Relaxed structures from a DFT study of an O vacancy near the interface of amorphous La2O3 on amorphous SiO2

They can include metastable forms and reference structures, such as a clean host or a free molecule. Learned potentials proposed many of the starting structures, and made any amorphous part.

A reaction's end (H2La36O123Si35), relaxed in r2SCAN:
196
Lattice="11 0 0 0 11 0 0 0 26.0342" pbc="T T T"
Si 1.35 3.898 0.04
La 4.885 10.443 0.053
O 5.7 8.1 0.248
O 0.926 8.202 0.34
La 1.316 0.873 0.437
O 7.388 10.825 0.556
O 9.956 0.42 0.789
La 8.709 2.988 0.752
O 2.718 3.339 0.793
O 0.106 3.297 0.886
La 10.316 6.447 0.926
O 2.997 10.462 1.077
La 2.801 7.029 1.379
O 6.075 3.232 1.49
O 8.756 4.971 2.182
La 7.235 8.964 2.441
O 5.363 10.536 2.426
O 0.89 6.122 2.606
O 9.53 8.317 2.588
La 6.421 5.281 2.739
O 8.573 2.014 2.806
O 1.275 0.939 2.884
O 4.073 5.699 2.901
La 10.049 0.014 3.253
La 2.661 3.797 3.288
La 6.337 1.513 3.38
O 2.751 8.296 3.378
La 3.087 10.615 3.461
O 6.412 7.443 3.967
O 4.047 2.205 4.069
La 9.575 3.899 4.238
La 0.18 7.589 4.259
O 7.913 10.249 4.338
O 6.909 3.96 4.496
O 0.951 3.633 4.848
La 4.042 7.135 4.933
O 0.415 9.868 4.903
O 10.064 1.621 4.985
O 3.559 4.907 5.571
O 10.004 5.764 5.631
O 6.228 1.302 5.759
La 1.174 1.456 5.793
La 7.512 8.507 6.029
O 2.984 10.735 6.006
La 5.274 3.436 6.121
O 1.835 7.363 6.095
La 8.45 1.006 6.436
La 1.432 5.093 6.714
O 5.321 8.165 6.777
La 1.32 9.373 7.125
O 9.395 8.136 7.428
La 4.904 10.649 7.392
O 8.744 3.155 7.483
O 7.41 10.271 7.568
O 10.682 0.298 7.687
O 1.522 2.79 7.687
La 8.899 5.762 7.828
O 6.146 4.929 8.053
O 4.984 1.986 8.221
O 10.934 5.257 8.587
O 3.143 9.597 8.651
O 2.913 5.329 8.809
La 4.83 6.679 8.938
La 10.556 2.752 9.106
La 9.285 9.791 9.126
La 7.022 2.96 9.167
La 3.17 2.91 9.345
O 8.838 1.342 9.954
O 8.585 4.464 10.071
La 1.207 6.009 10.434
O 0.302 8.9 10.457
O 1.138 3.661 10.696
La 2.538 9.794 10.836
O 2.52 1.177 10.856
O 3.169 7.296 11.006
O 5.967 6.552 11.155
O 6.511 2.453 11.478
O 4.111 3.786 11.506
O 8.48 9.901 11.471
La 6.518 8.774 11.761
La 8.031 5.383 11.999
La 8.505 1.199 12.178
O 4.948 10.506 12.258
Si 5.369 3.174 12.36
La 1.974 2.586 12.544
O 10.672 6.304 12.602
La 10.256 8.791 12.627
La 4.245 6.084 12.741
O 10.949 1.515 12.937
O 1.452 9.718 13.13
O 8.805 3.441 13.209
O 5.971 4.43 13.163
O 1.916 5.062 13.179
H 3.258 8.409 13.21
O 4.628 2.024 13.299
O 8.191 7.651 13.356
Si 4.796 0.414 13.569
H 3.896 8.457 13.598
Si 0.551 5.664 13.809
O 5.738 7.652 13.938
O 9.552 10.702 14.036
O 3.416 0.088 14.361
Si 10.601 0.859 14.396
O 6.144 0.268 14.509
Si 2.027 10.256 14.526
Si 7.181 7.74 14.638
Si 9.416 3.548 14.688
O 10.701 4.566 14.667
O 0.932 6.88 14.884
O 0.958 0.324 15.156
O 9.926 2.101 15.243
O 3.493 6.455 15.418
O 7.393 9.139 15.444
O 2.348 9.001 15.512
O 8.245 4.08 15.697
O 7.525 6.593 15.726
Si 2.167 7.422 15.771
Si 6.712 10.53 15.853
O 5.631 4.848 16.142
Si 7.239 5.151 16.367
O 7.784 0.449 16.647
Si 4.218 5.491 16.572
O 5.442 10.271 16.832
O 3.106 4.36 16.923
O 2.043 7.315 17.389
O 0.954 2.954 17.707
O 4.47 6.456 17.848
Si 8.275 1.174 18
O 7.564 5.17 17.968
O 9.884 1.372 18.069
Si 2.372 3.59 18.146
O 7.541 2.605 18.178
Si 3.314 7.463 18.405
Si 5.17 9.916 18.381
O 3.885 8.955 18.478
O 3.389 2.418 18.59
Si 10.741 2.584 18.724
O 9.737 3.851 18.909
Si 8.114 3.952 18.883
O 6.502 9.194 19.007
O 4.828 0.274 19.197
O 7.873 0.356 19.325
O 1.977 4.587 19.371
Si 3.757 1.343 19.739
O 2.881 6.986 19.86
Si 7.579 9.93 19.982
O 2.428 0.562 20.23
O 0.363 2.189 20.178
O 9.014 9.207 20.236
O 7.586 4.069 20.405
Si 2.523 5.567 20.532
Si 1.092 1.018 21.042
O 4.4 2.195 20.964
O 3.866 4.855 21.076
O 0.039 10.806 21.117
O 0.304 8.209 21.21
Si 10.238 9.422 21.306
O 6.786 10.147 21.369
O 1.492 5.945 21.735
Si 4.391 3.548 21.847
Si 7.441 3.809 21.986
Si 1.318 7.493 22.257
O 2.837 8.117 22.251
O 8.007 2.348 22.446
O 5.867 3.852 22.394
O 1.609 1.546 22.486
O 8.156 4.983 22.81
O 9.542 9.448 22.755
Si 6.285 10.094 22.873
O 4.736 9.691 23.1
O 3.466 3.341 23.162
Si 3.852 8.372 23.463
O 6.367 0.554 23.567
Si 2.428 2.191 23.736
O 7.159 9.026 23.713
O 4.882 7.184 23.816
O 0.806 7.761 23.764
Si 7.562 1.643 23.851
Si 8.743 8.708 23.923
O 8.989 7.133 23.957
Si 8.321 5.679 24.26
O 8.797 0.832 24.535
O 3.346 1.326 24.748
O 1.333 2.989 24.653
O 0.943 10.336 24.726
O 3.026 8.669 24.841
O 7.009 2.716 24.89
O 6.876 5.967 24.978
Si 1.317 8.824 24.951
O 9.227 4.915 25.305
Si 5.524 6.824 25.293
O 9.157 9.292 25.371
La 4.861 3.479 25.656
O 1.369 5.477 25.92
Si 8.822 10.826 25.858
O 4.564 5.759 26.031

A reaction's end (H2La36O123Si35), relaxed in r2SCAN:
196
Lattice="11 0 0 0 11 0 0 0 26.0342" pbc="T T T"
La 4.871 10.451 0.03
Si 1.309 3.898 0.074
O 5.695 8.095 0.237
O 0.904 8.206 0.304
La 1.288 0.855 0.447
O 7.361 10.844 0.538
O 9.924 0.435 0.796
La 8.662 2.991 0.756
O 2.687 3.376 0.832
O 0.068 3.281 0.912
La 10.27 6.477 0.895
O 2.987 10.451 1.052
La 2.75 7.016 1.361
O 6.045 3.284 1.542
O 8.73 5.015 2.149
La 7.218 9.014 2.449
O 5.357 10.572 2.411
O 0.807 6.096 2.592
O 9.51 8.411 2.603
O 8.564 2.041 2.826
La 6.437 5.327 2.812
O 1.224 0.884 2.888
O 4.079 5.765 2.905
La 10.014 0.04 3.274
La 2.739 3.826 3.314
O 2.619 8.3 3.335
La 6.308 1.546 3.44
La 3.113 10.628 3.439
O 6.392 7.51 4.008
O 3.97 2.119 4.051
La 9.707 3.951 4.128
La 0.221 7.642 4.239
O 7.858 10.334 4.347
O 6.947 3.997 4.538
O 1.033 3.631 4.859
La 3.996 7.254 4.932
O 10.093 1.71 5.01
O 0.32 9.913 5.046
O 3.631 4.991 5.598
O 10.021 5.787 5.586
La 1.173 1.445 5.78
O 6.174 1.379 5.803
O 3.206 10.318 5.875
O 1.816 7.369 6.057
La 7.436 8.546 6.062
La 5.36 3.566 6.241
La 8.392 1.069 6.407
La 1.504 5.095 6.739
O 5.306 8.146 6.847
La 1.493 9.448 7.143
O 1.513 2.776 7.631
O 8.671 3.122 7.588
O 7.401 10.336 7.601
La 4.92 10.687 7.554
O 10.574 0.405 7.725
La 8.83 5.642 7.736
O 8.915 7.962 7.785
O 6.325 5.052 7.962
O 5.098 2.126 8.301
O 10.942 5.166 8.564
O 2.8 10.919 8.595
O 2.973 5.186 8.915
La 4.766 6.793 8.894
H 2.42 7.937 8.912
La 10.556 2.678 9.052
La 9.332 9.917 9.124
La 7.005 3.079 9.315
La 3.094 2.575 9.38
O 4.951 9.109 9.744
O 8.82 1.406 10.038
O 8.517 4.707 10.135
La 1.243 5.859 10.324
O 0.183 9.018 10.467
O 1.105 3.546 10.699
La 2.703 9.893 10.695
O 5.97 6.57 11.129
O 2.612 1.166 11.174
H 3.179 7.275 11.179
O 8.422 9.832 11.342
O 4.116 3.76 11.543
O 6.467 2.35 11.57
La 6.28 8.873 11.585
La 8.047 5.404 12.148
La 8.461 1.124 12.222
Si 5.338 3.126 12.412
O 4.817 10.531 12.384
O 10.628 6.308 12.585
La 10.296 8.828 12.562
La 1.929 2.625 12.656
La 4.336 6.021 12.828
O 10.962 1.388 12.955
O 1.605 9.619 13.034
O 1.95 5.166 13.054
O 8.826 3.37 13.203
O 5.993 4.396 13.184
O 8.164 7.666 13.295
O 4.585 2.067 13.431
Si 4.723 0.449 13.681
Si 0.569 5.668 13.74
O 5.668 7.7 13.871
O 9.464 10.653 14.023
Si 10.583 0.742 14.403
O 3.355 0.148 14.498
O 10.823 4.442 14.536
Si 7.134 7.768 14.549
Si 2.07 10.148 14.469
O 6.117 0.298 14.557
Si 9.49 3.48 14.659
O 0.943 6.804 14.888
O 0.875 0.056 15.147
O 9.975 2.034 15.248
O 3.527 6.307 15.392
O 2.516 8.857 15.368
O 7.338 9.123 15.425
O 7.461 6.562 15.602
O 8.358 4.109 15.662
Si 2.226 7.322 15.722
Si 6.707 10.528 15.866
O 5.685 4.757 16.145
Si 7.289 5.138 16.318
O 7.819 0.422 16.641
Si 4.266 5.389 16.577
O 3.159 4.262 16.938
O 5.46 10.297 16.876
O 2.091 7.266 17.338
O 0.975 2.889 17.703
O 4.503 6.393 17.824
O 7.631 5.183 17.918
Si 8.281 1.167 17.992
O 9.891 1.341 18.097
O 7.571 2.617 18.136
Si 2.385 3.53 18.161
Si 3.348 7.41 18.371
O 3.912 8.901 18.449
Si 5.176 9.889 18.405
O 3.388 2.371 18.656
Si 10.758 2.556 18.73
O 9.77 3.839 18.89
Si 8.149 3.96 18.851
O 6.51 9.169 19.029
O 4.806 0.214 19.261
O 7.829 0.371 19.314
O 1.954 4.569 19.338
Si 3.745 1.291 19.801
O 2.9 6.945 19.825
Si 7.581 9.94 19.982
O 0.378 2.184 20.19
O 9.026 9.237 20.218
O 2.409 0.516 20.283
O 7.614 4.077 20.373
Si 2.502 5.541 20.507
O 4.385 2.142 21.027
Si 1.083 1.019 21.082
O 3.821 4.8 21.063
O 0.312 8.231 21.179
O 0.007 10.831 21.18
Si 10.231 9.427 21.311
O 6.806 10.16 21.377
O 1.47 5.949 21.697
Si 4.378 3.526 21.864
Si 7.439 3.828 21.957
Si 1.316 7.497 22.224
O 2.839 8.109 22.217
O 5.863 3.873 22.347
O 7.995 2.373 22.447
O 1.611 1.574 22.511
O 9.518 9.398 22.749
O 8.137 5.011 22.789
Si 6.274 10.111 22.868
O 4.72 9.709 23.068
O 3.48 3.349 23.203
Si 3.846 8.382 23.432
O 6.348 0.572 23.556
O 0.799 7.767 23.728
O 7.134 9.047 23.726
Si 7.537 1.665 23.848
Si 2.426 2.204 23.77
O 4.888 7.208 23.789
Si 8.712 8.707 23.939
O 8.942 7.132 24.027
Si 8.277 5.663 24.265
O 8.776 0.857 24.532
O 1.323 2.988 24.686
O 0.927 10.344 24.704
O 3.339 1.334 24.781
O 3.012 8.676 24.805
O 6.968 2.725 24.893
Si 1.305 8.831 24.919
O 6.819 5.92 24.974
O 9.191 4.889 25.296
Si 5.492 6.827 25.278
O 9.145 9.315 25.37
La 4.838 3.507 25.701
O 1.3 5.475 25.923
Si 8.8 10.845 25.854
O 4.484 5.786 25.985

A reaction's end (H2La36O123Si35), relaxed in r2SCAN:
196
Lattice="11 0 0 0 11 0 0 0 26.0342" pbc="T T T"
La 4.887 10.452 0.033
Si 1.333 3.893 0.068
O 5.709 8.098 0.261
O 0.9 8.205 0.317
La 1.309 0.849 0.452
O 7.382 10.836 0.558
O 9.943 0.444 0.804
La 8.691 2.991 0.768
O 2.705 3.35 0.825
O 0.09 3.279 0.908
La 10.293 6.46 0.915
O 2.996 10.42 1.054
La 2.77 7.059 1.364
O 6.015 3.274 1.545
O 8.739 4.986 2.167
O 5.359 10.572 2.408
La 7.222 9.002 2.456
O 0.851 6.104 2.598
O 9.519 8.355 2.612
O 8.545 2.023 2.839
La 6.415 5.338 2.783
O 1.227 0.845 2.898
O 4.071 5.79 2.904
La 10.009 0.023 3.271
La 2.714 3.884 3.29
La 6.29 1.568 3.41
O 2.604 8.3 3.372
La 3.134 10.601 3.441
O 6.364 7.504 3.995
O 3.884 2.147 4.13
La 9.632 3.923 4.18
La 0.199 7.595 4.257
O 7.876 10.283 4.35
O 6.868 3.998 4.506
O 0.985 3.662 4.804
O 10.11 1.676 5.006
La 3.964 7.23 4.964
O 0.268 9.887 5.056
La 1.257 1.508 5.649
O 3.569 4.98 5.566
O 9.974 5.796 5.579
O 6.207 1.38 5.735
O 3.139 10.35 5.877
La 7.425 8.474 6.051
La 5.269 3.481 6.2
O 1.775 7.405 6.178
La 8.384 0.985 6.379
La 1.457 5.078 6.764
O 5.282 8.1 6.828
La 1.343 9.536 7.095
O 8.668 3.051 7.548
O 1.516 2.708 7.582
O 7.36 10.266 7.577
La 4.873 10.557 7.596
O 10.524 0.314 7.764
La 8.784 5.565 7.761
O 8.857 7.888 7.8
O 6.265 4.968 7.924
O 5.051 2.023 8.273
O 10.88 5.01 8.558
O 2.72 10.874 8.612
O 2.832 5.35 8.782
La 4.793 6.649 8.883
La 10.51 2.531 9.012
La 9.27 9.825 9.128
La 6.967 3.006 9.282
La 3.048 2.342 9.373
O 4.833 9.07 9.648
O 8.686 1.359 10.039
O 8.449 4.702 10.084
O 0.255 8.889 10.316
La 1.116 5.628 10.39
O 1.127 3.348 10.646
La 2.584 9.759 10.717
H 2.961 7.088 10.796
O 5.898 6.554 11.034
O 2.752 1.015 11.256
O 8.46 9.765 11.335
O 4.007 3.778 11.477
La 6.215 8.852 11.547
O 6.53 2.76 11.598
La 7.886 5.32 12.123
La 8.272 1.067 12.24
H 3.99 8.572 12.219
O 5.828 0.031 12.418
Si 5.258 3.332 12.41
La 10.246 8.758 12.538
O 10.618 6.274 12.554
La 1.986 2.541 12.676
O 10.891 1.495 12.802
La 4.156 6.272 12.764
O 1.506 9.578 12.953
O 1.881 5.089 13.051
O 8.74 3.357 13.233
O 5.771 4.628 13.232
O 8.188 7.593 13.3
O 4.629 2.2 13.449
Si 5.026 0.622 13.668
Si 0.528 5.654 13.745
O 5.707 7.676 13.869
O 9.636 10.619 13.994
O 3.609 10.931 14.057
Si 10.668 0.816 14.26
Si 2.181 10.179 14.271
Si 7.157 7.77 14.545
O 10.745 4.492 14.579
Si 9.446 3.483 14.664
O 0.952 6.841 14.837
O 1.149 0.339 14.859
O 6.119 0.586 14.887
O 10.007 2.033 15.188
O 2.482 8.942 15.297
O 7.336 9.215 15.288
O 3.506 6.381 15.386
O 8.324 4.115 15.687
O 7.487 6.634 15.685
Si 2.21 7.406 15.688
Si 6.727 10.539 15.959
O 5.683 4.826 16.179
Si 7.29 5.18 16.347
Si 4.253 5.457 16.563
O 7.879 0.297 16.808
O 3.148 4.322 16.933
O 5.481 10.162 16.923
O 2.071 7.395 17.307
O 0.993 2.9 17.711
O 4.46 6.459 17.82
O 7.636 5.18 17.95
Si 8.326 1.146 18.092
O 9.934 1.339 18.148
Si 2.409 3.545 18.147
O 7.607 2.596 18.172
Si 3.304 7.463 18.377
Si 5.195 9.875 18.472
O 3.425 2.377 18.602
O 3.901 8.932 18.575
Si 10.789 2.573 18.755
O 9.791 3.849 18.91
Si 8.167 3.956 18.868
O 6.539 9.185 19.102
O 4.857 0.249 19.264
O 1.984 4.534 19.368
O 7.889 0.404 19.453
Si 3.775 1.322 19.774
O 2.813 6.952 19.804
Si 7.61 9.949 20.053
O 0.408 2.204 20.216
O 2.442 0.543 20.262
O 9.046 9.222 20.266
O 7.634 4.072 20.395
Si 2.502 5.544 20.515
O 4.392 2.198 20.995
Si 1.117 1.022 21.079
O 3.85 4.862 21.083
O 0.338 8.23 21.204
O 0.046 10.827 21.178
Si 10.263 9.429 21.339
O 6.822 10.154 21.441
O 1.475 5.933 21.719
Si 4.389 3.563 21.859
Si 7.45 3.825 21.975
Si 1.335 7.482 22.242
O 2.866 8.08 22.24
O 5.874 3.883 22.368
O 1.644 1.551 22.517
O 7.992 2.364 22.467
O 8.152 5.003 22.813
O 9.554 9.413 22.782
Si 6.287 10.103 22.925
O 4.736 9.693 23.127
O 3.487 3.358 23.192
Si 3.863 8.356 23.463
O 6.349 0.569 23.61
O 0.814 7.757 23.745
Si 2.448 2.204 23.767
O 4.912 7.187 23.817
O 7.162 9.045 23.775
Si 7.547 1.662 23.872
O 8.971 7.13 24.034
Si 8.745 8.708 23.962
Si 8.305 5.663 24.281
O 8.788 0.848 24.545
O 1.339 2.987 24.679
O 0.957 10.338 24.712
O 3.365 1.343 24.784
O 3.022 8.643 24.833
O 6.995 2.73 24.918
Si 1.315 8.821 24.932
O 6.856 5.929 25.009
O 9.221 4.886 25.309
Si 5.521 6.824 25.308
O 9.176 9.311 25.397
La 4.847 3.505 25.682
O 1.339 5.472 25.935
Si 8.818 10.842 25.868
O 4.522 5.782 26.025

A reaction's end (H2La36O123Si35), relaxed in r2SCAN:
196
Lattice="11 0 0 0 11 0 0 0 26.0342" pbc="T T T"
Si 1.349 3.899 0.04
La 4.887 10.455 0.031
O 5.704 8.107 0.228
O 0.927 8.211 0.321
La 1.326 0.869 0.445
O 7.396 10.834 0.538
La 8.707 2.993 0.729
O 9.964 0.427 0.777
O 2.721 3.349 0.79
O 0.107 3.301 0.893
La 10.314 6.46 0.882
O 3.003 10.446 1.067
La 2.799 7.043 1.36
O 6.075 3.264 1.493
O 8.762 4.994 2.139
La 7.239 8.981 2.415
O 5.372 10.56 2.398
O 0.886 6.115 2.566
O 9.526 8.323 2.562
La 6.446 5.309 2.749
O 8.587 2.039 2.792
O 1.289 0.914 2.897
O 4.091 5.738 2.889
La 10.043 0.023 3.244
La 2.717 3.824 3.277
La 6.346 1.532 3.379
O 2.71 8.303 3.376
La 3.135 10.624 3.449
O 4.04 2.183 4.046
O 6.4 7.476 3.965
La 9.648 3.923 4.151
La 0.207 7.595 4.214
O 7.901 10.29 4.285
O 6.95 4.011 4.504
O 0.996 3.658 4.816
La 4.028 7.154 4.933
O 0.318 9.858 4.929
O 10.104 1.665 4.965
O 3.583 4.926 5.561
O 10.014 5.768 5.6
O 6.254 1.372 5.736
La 1.222 1.482 5.73
La 7.478 8.514 6.005
O 2.973 10.722 5.989
La 5.322 3.477 6.15
O 1.816 7.368 6.084
La 8.456 1.031 6.388
La 1.436 5.103 6.713
O 5.318 8.182 6.79
La 1.311 9.411 7.104
O 7.423 10.297 7.495
La 4.913 10.615 7.488
O 8.728 3.11 7.553
O 9.097 7.989 7.648
O 10.601 0.27 7.739
O 1.524 2.768 7.66
La 8.838 5.643 7.77
O 6.22 4.958 8.042
O 5.01 2.03 8.222
O 10.92 5.213 8.569
O 3.021 9.651 8.625
O 2.908 5.341 8.792
La 4.836 6.713 8.975
La 10.581 2.709 9.102
La 9.207 9.828 9.122
La 7.018 2.943 9.239
La 3.167 2.914 9.332
O 8.853 1.351 10.029
O 8.527 4.555 10.098
La 1.19 6.037 10.397
O 0.287 8.723 10.527
O 1.136 3.664 10.688
O 2.508 1.177 10.83
La 2.62 9.792 10.837
O 3.217 7.258 10.996
O 6.08 6.592 11.143
O 6.52 2.408 11.548
O 4.146 3.776 11.483
O 8.503 9.811 11.465
La 6.442 8.856 11.792
La 8.014 5.356 12.091
La 8.511 1.157 12.231
Si 5.364 3.156 12.384
O 4.85 10.507 12.376
La 1.964 2.584 12.525
O 10.674 6.276 12.584
La 4.256 6.078 12.726
La 10.303 8.777 12.663
O 10.962 1.519 13
O 1.492 9.779 13.146
O 8.799 3.393 13.238
O 5.968 4.421 13.176
O 1.933 5.056 13.175
H 3.23 8.377 13.229
O 4.58 2.049 13.337
O 8.221 7.598 13.368
H 3.871 8.418 13.614
Si 4.755 0.447 13.663
Si 0.559 5.646 13.792
O 5.739 7.611 13.935
O 9.549 10.702 14.055
Si 10.598 0.851 14.448
O 3.403 0.138 14.506
O 6.14 0.331 14.552
Si 7.188 7.73 14.623
Si 2.027 10.271 14.576
Si 9.424 3.533 14.709
O 10.715 4.542 14.65
O 0.928 6.872 14.864
O 0.924 0.287 15.231
O 9.918 2.094 15.296
O 3.487 6.435 15.408
O 7.381 9.154 15.389
O 2.343 8.981 15.518
O 8.258 4.11 15.695
O 7.516 6.618 15.756
Si 2.163 7.401 15.764
Si 6.722 10.535 15.858
O 5.64 4.844 16.137
Si 7.241 5.165 16.375
Si 4.221 5.479 16.563
O 7.815 0.422 16.658
O 5.46 10.262 16.84
O 3.117 4.341 16.918
O 2.04 7.287 17.382
O 0.958 2.942 17.709
O 4.471 6.446 17.837
Si 8.288 1.165 18.006
O 7.565 5.169 17.975
O 9.896 1.357 18.099
Si 2.377 3.581 18.144
O 7.557 2.6 18.16
Si 3.314 7.451 18.393
Si 5.168 9.904 18.383
O 3.881 8.945 18.459
O 3.391 2.413 18.602
Si 10.75 2.581 18.734
O 9.743 3.847 18.908
Si 8.119 3.945 18.877
O 6.497 9.182 19.017
O 4.821 0.26 19.201
O 7.858 0.358 19.328
O 1.975 4.591 19.357
Si 3.753 1.331 19.744
O 2.893 6.98 19.855
Si 7.577 9.927 19.98
O 2.423 0.551 20.232
O 0.376 2.2 20.19
O 9.016 9.209 20.224
O 7.583 4.055 20.395
Si 2.522 5.563 20.524
Si 1.093 1.018 21.048
O 4.395 2.178 20.974
O 3.855 4.838 21.074
O 0.028 10.815 21.117
O 0.31 8.218 21.192
Si 10.238 9.424 21.296
O 6.792 10.149 21.37
O 1.489 5.95 21.723
Si 4.385 3.537 21.849
Si 7.435 3.809 21.976
Si 1.32 7.5 22.241
O 2.839 8.123 22.235
O 8.008 2.353 22.442
O 5.862 3.848 22.387
O 1.617 1.538 22.492
O 9.54 9.438 22.743
O 8.144 4.995 22.79
Si 6.287 10.097 22.871
O 4.736 9.7 23.091
O 3.467 3.336 23.17
Si 3.855 8.376 23.446
O 6.369 0.556 23.564
Si 2.431 2.183 23.744
O 0.805 7.775 23.746
O 7.159 9.03 23.713
Si 7.562 1.647 23.845
O 4.891 7.192 23.793
Si 8.742 8.709 23.918
O 8.983 7.133 23.967
Si 8.311 5.676 24.246
O 8.803 0.841 24.523
O 1.331 2.974 24.661
O 0.952 10.349 24.716
O 3.353 1.322 24.756
O 3.028 8.669 24.824
O 7.004 2.716 24.885
Si 1.321 8.835 24.933
O 6.866 5.956 24.97
O 9.226 4.903 25.277
Si 5.521 6.831 25.276
O 9.167 9.299 25.36
La 4.864 3.499 25.656
Si 8.832 10.833 25.845
O 1.365 5.476 25.896
O 4.543 5.777 26.005

A reaction's end (H2La36O123Si35), relaxed in r2SCAN:
196
Lattice="11 0 0 0 11 0 0 0 26.0342" pbc="T T T"
La 4.872 10.452 0.032
Si 1.309 3.9 0.075
O 5.694 8.097 0.238
O 0.905 8.207 0.305
La 1.288 0.856 0.448
O 7.362 10.846 0.54
O 9.925 0.436 0.797
La 8.662 2.993 0.757
O 2.687 3.378 0.834
O 0.068 3.283 0.913
La 10.272 6.478 0.896
O 2.988 10.451 1.054
La 2.753 7.017 1.362
O 6.045 3.284 1.544
O 8.73 5.016 2.15
O 5.358 10.571 2.413
La 7.219 9.014 2.451
O 0.81 6.096 2.593
O 9.512 8.41 2.603
O 8.565 2.042 2.826
La 6.439 5.328 2.815
O 1.225 0.886 2.888
O 4.081 5.767 2.906
La 10.015 0.041 3.274
La 2.741 3.828 3.316
O 2.619 8.3 3.335
La 6.309 1.546 3.441
La 3.112 10.628 3.441
O 6.394 7.511 4.01
O 3.97 2.118 4.053
La 9.71 3.952 4.128
La 0.224 7.642 4.239
O 7.86 10.335 4.347
O 6.948 3.997 4.54
O 1.035 3.63 4.86
La 3.998 7.258 4.934
O 10.094 1.711 5.011
O 0.328 9.916 5.044
O 3.633 4.992 5.598
O 10.023 5.786 5.587
La 1.174 1.445 5.78
O 6.176 1.38 5.803
O 3.218 10.303 5.874
O 1.818 7.368 6.057
La 7.439 8.545 6.064
La 5.361 3.566 6.243
La 8.394 1.07 6.408
La 1.506 5.095 6.74
O 5.312 8.142 6.851
La 1.498 9.447 7.142
O 1.516 2.775 7.632
O 8.674 3.122 7.59
O 7.404 10.335 7.602
La 4.925 10.684 7.555
O 10.576 0.405 7.725
La 8.832 5.641 7.736
O 8.917 7.961 7.786
O 6.327 5.051 7.964
O 5.101 2.125 8.302
O 10.945 5.165 8.565
O 2.803 10.918 8.594
O 2.975 5.184 8.916
La 4.769 6.792 8.896
H 2.422 7.935 8.909
La 10.559 2.677 9.053
La 9.335 9.917 9.123
La 7.007 3.079 9.316
La 3.097 2.574 9.38
O 4.953 9.109 9.744
O 8.822 1.406 10.039
O 8.518 4.709 10.137
La 1.246 5.859 10.324
O 0.187 9.019 10.468
O 1.108 3.546 10.7
La 2.705 9.892 10.694
O 5.974 6.57 11.132
O 2.613 1.165 11.174
H 3.186 7.272 11.176
O 8.425 9.831 11.342
O 4.117 3.76 11.544
O 6.47 2.35 11.571
La 6.283 8.873 11.585
La 8.049 5.404 12.149
La 8.462 1.123 12.223
Si 5.339 3.126 12.414
O 4.819 10.531 12.383
O 10.632 6.309 12.586
La 10.299 8.828 12.562
La 1.931 2.624 12.656
La 4.339 6.022 12.829
O 10.963 1.389 12.954
O 1.608 9.617 13.035
O 1.953 5.165 13.055
O 8.827 3.369 13.203
O 5.994 4.396 13.187
O 8.167 7.667 13.296
O 4.587 2.066 13.432
Si 4.727 0.448 13.681
Si 0.573 5.668 13.74
O 5.672 7.701 13.873
O 9.468 10.653 14.024
Si 10.586 0.743 14.403
O 3.361 0.145 14.5
O 10.824 4.442 14.535
Si 2.073 10.148 14.47
O 6.121 0.297 14.555
Si 7.138 7.768 14.551
Si 9.492 3.479 14.659
O 0.946 6.802 14.891
O 0.88 0.06 15.146
O 9.978 2.034 15.249
O 3.53 6.309 15.393
O 2.515 8.858 15.372
O 7.343 9.123 15.426
O 7.465 6.563 15.602
O 8.361 4.11 15.662
Si 2.228 7.322 15.724
Si 6.711 10.529 15.866
O 5.688 4.758 16.146
Si 7.292 5.138 16.319
O 7.822 0.424 16.64
Si 4.269 5.39 16.578
O 3.162 4.262 16.938
O 5.463 10.298 16.876
O 2.093 7.264 17.34
O 0.978 2.889 17.703
O 4.505 6.393 17.826
O 7.634 5.184 17.918
Si 8.284 1.169 17.992
O 9.894 1.342 18.097
O 7.574 2.618 18.137
Si 2.387 3.533 18.162
Si 3.35 7.41 18.372
O 3.914 8.902 18.446
Si 5.178 9.89 18.404
O 3.391 2.375 18.659
Si 10.761 2.557 18.73
O 9.774 3.84 18.889
Si 8.152 3.961 18.851
O 6.511 9.17 19.03
O 4.807 0.215 19.26
O 7.831 0.37 19.313
O 1.955 4.573 19.337
Si 3.747 1.292 19.802
O 2.904 6.947 19.828
Si 7.582 9.941 19.983
O 0.38 2.186 20.191
O 9.026 9.237 20.22
O 2.411 0.518 20.283
O 7.619 4.079 20.375
Si 2.504 5.542 20.508
O 4.387 2.141 21.029
Si 1.085 1.02 21.083
O 3.821 4.798 21.063
O 0.311 8.232 21.181
O 0.008 10.831 21.178
Si 10.232 9.429 21.312
O 6.807 10.164 21.377
O 1.472 5.95 21.698
Si 4.379 3.525 21.864
Si 7.44 3.83 21.958
Si 1.317 7.499 22.225
O 2.838 8.112 22.218
O 5.864 3.874 22.346
O 7.996 2.375 22.448
O 1.611 1.574 22.512
O 8.137 5.013 22.791
O 9.52 9.403 22.751
Si 6.275 10.113 22.868
O 4.721 9.711 23.067
O 3.481 3.348 23.203
Si 3.847 8.384 23.432
O 6.349 0.574 23.557
O 0.799 7.768 23.73
O 7.135 9.048 23.725
Si 7.537 1.667 23.85
Si 2.427 2.205 23.771
O 4.888 7.21 23.789
Si 8.713 8.71 23.939
O 8.944 7.134 24.024
Si 8.278 5.666 24.265
O 8.776 0.859 24.535
O 1.324 2.989 24.688
O 0.927 10.346 24.705
O 3.34 1.335 24.783
O 3.013 8.679 24.806
O 6.968 2.728 24.894
Si 1.306 8.832 24.92
O 6.821 5.924 24.975
O 9.192 4.891 25.297
Si 5.492 6.829 25.278
O 9.144 9.316 25.372
La 4.838 3.508 25.703
O 1.301 5.476 25.923
Si 8.8 10.847 25.855
O 4.486 5.787 25.984
